Relaxed point defects in Nb5Si3 (I4/mcm)

Each is one defect in a periodic cell, named by the atoms that it adds and removes. Nearby atoms may have rearranged, and its site needn't be the most stable one. Unless it was free, the lattice is the bulk crystal's, which may come from another functional.

Co in place of one Nb atom (CoNb39Si24, net moment 1.7 μB), relaxed in r2SCAN:
64
Lattice="-6.5861 -6.5861 0 6.5861 -6.5861 0 0 0 11.8817" pbc="T T T"
Si 0.803 -10.844 0
Si -0.833 -9.057 0
Si -4.258 -7.389 0
Si 2.471 -7.419 0
Nb 0 -6.586 0
Si -2.471 -5.753 0
Si 4.258 -5.783 0
Si 0.833 -4.115 0
Nb -3.293 -3.293 0
Nb 3.293 -3.293 0
Si -0.803 -2.328 0
Co 0 0 0
Nb 1.106 -8.797 1.746
Nb -2.211 -7.692 1.746
Nb 2.211 -5.48 1.746
Nb -1.106 -4.375 1.746
Nb -1.105 -10.986 1.782
Nb 4.399 -7.691 1.782
Nb -4.399 -5.481 1.782
Nb 1.105 -2.187 1.782
Si 0 -6.586 2.938
Si -3.293 -3.293 2.963
Si 3.293 -3.293 2.963
Si 0 0 3.018
Nb 1.101 -10.976 4.18
Nb -1.099 -8.78 4.167
Nb -4.39 -7.687 4.18
Nb 2.194 -7.685 4.167
Nb -2.194 -5.487 4.167
Nb 4.39 -5.485 4.18
Nb 1.099 -4.392 4.167
Nb -1.101 -2.196 4.18
Si -0.85 -10.72 5.941
Si 0.845 -9.03 5.941
Si -2.444 -7.431 5.941
Si 4.134 -7.436 5.941
Nb 0 -6.586 5.941
Si -4.134 -5.736 5.941
Si 2.444 -5.741 5.941
Si -0.845 -4.142 5.941
Nb -3.293 -3.293 5.941
Nb 3.293 -3.293 5.941
Si 0.85 -2.452 5.941
Nb 0 0 5.941
Nb 1.101 -10.976 7.702
Nb -1.099 -8.78 7.714
Nb -4.39 -7.687 7.702
Nb 2.194 -7.685 7.714
Nb -2.194 -5.487 7.714
Nb 4.39 -5.485 7.702
Nb 1.099 -4.392 7.714
Nb -1.101 -2.196 7.702
Si 0 -6.586 8.944
Si -3.293 -3.293 8.918
Si 3.293 -3.293 8.918
Si 0 0 8.864
Nb -1.105 -10.986 10.099
Nb 1.106 -8.797 10.136
Nb -2.211 -7.692 10.136
Nb 4.399 -7.691 10.099
Nb -4.399 -5.481 10.099
Nb 2.211 -5.48 10.136
Nb -1.106 -4.375 10.136
Nb 1.105 -2.187 10.099

Co in place of one Si atom (CoNb40Si23), relaxed in r2SCAN:
64
Lattice="-6.5861 -6.5861 0 6.5861 -6.5861 0 0 0 11.8817" pbc="T T T"
Si 0.854 -10.711 0.001
Nb -3.282 -9.872 0.001
Nb 3.289 -9.858 0.001
Si -0.83 -9.027 0.001
Si -4.126 -7.421 0.001
Co 2.474 -7.407 0.001
Nb -6.577 -6.576 0.001
Nb 0.023 -6.592 0.001
Si 4.087 -5.794 0.002
Si -2.425 -5.72 0.001
Si 0.856 -4.147 0.001
Si -0.852 -2.438 0.001
Nb -1.11 -10.99 1.749
Nb 1.121 -8.76 1.763
Nb -2.192 -7.679 1.767
Nb 4.384 -7.689 1.776
Nb -4.385 -5.487 1.767
Nb 2.192 -5.497 1.776
Nb -1.088 -4.383 1.773
Nb 1.106 -2.189 1.759
Si 0 -13.17 2.963
Si -3.289 -9.881 2.963
Si 3.293 -9.871 2.961
Si 0.01 -6.588 2.961
Nb 1.101 -10.979 4.176
Nb -1.098 -8.78 4.176
Nb -4.39 -7.684 4.171
Nb 2.198 -7.683 4.183
Nb -2.189 -5.484 4.174
Nb 4.394 -5.487 4.174
Nb 1.099 -4.387 4.181
Nb -1.092 -2.196 4.181
Si -0.843 -10.724 5.942
Nb -3.288 -9.876 5.942
Si 0.848 -9.033 5.942
Si -2.444 -7.43 5.942
Si 4.143 -7.432 5.942
Nb -6.581 -6.583 5.942
Nb -0.001 -6.582 5.942
Si -4.135 -5.739 5.942
Si 2.449 -5.738 5.942
Si -0.841 -4.136 5.942
Nb -3.288 -3.296 5.942
Si 0.853 -2.441 5.942
Nb 1.101 -10.979 7.709
Nb -1.099 -8.78 7.708
Nb -4.39 -7.684 7.714
Nb 2.198 -7.683 7.701
Nb -2.189 -5.484 7.71
Nb 4.394 -5.487 7.71
Nb 1.099 -4.387 7.704
Nb -1.092 -2.196 7.704
Si 0 -13.17 8.922
Si -3.289 -9.881 8.922
Si 3.293 -9.871 8.923
Si 0.01 -6.588 8.923
Nb -1.11 -10.991 10.136
Nb 1.121 -8.76 10.121
Nb -2.192 -7.679 10.118
Nb 4.384 -7.689 10.109
Nb -4.385 -5.486 10.118
Nb 2.192 -5.497 10.109
Nb -1.088 -4.383 10.112
Nb 1.106 -2.189 10.125
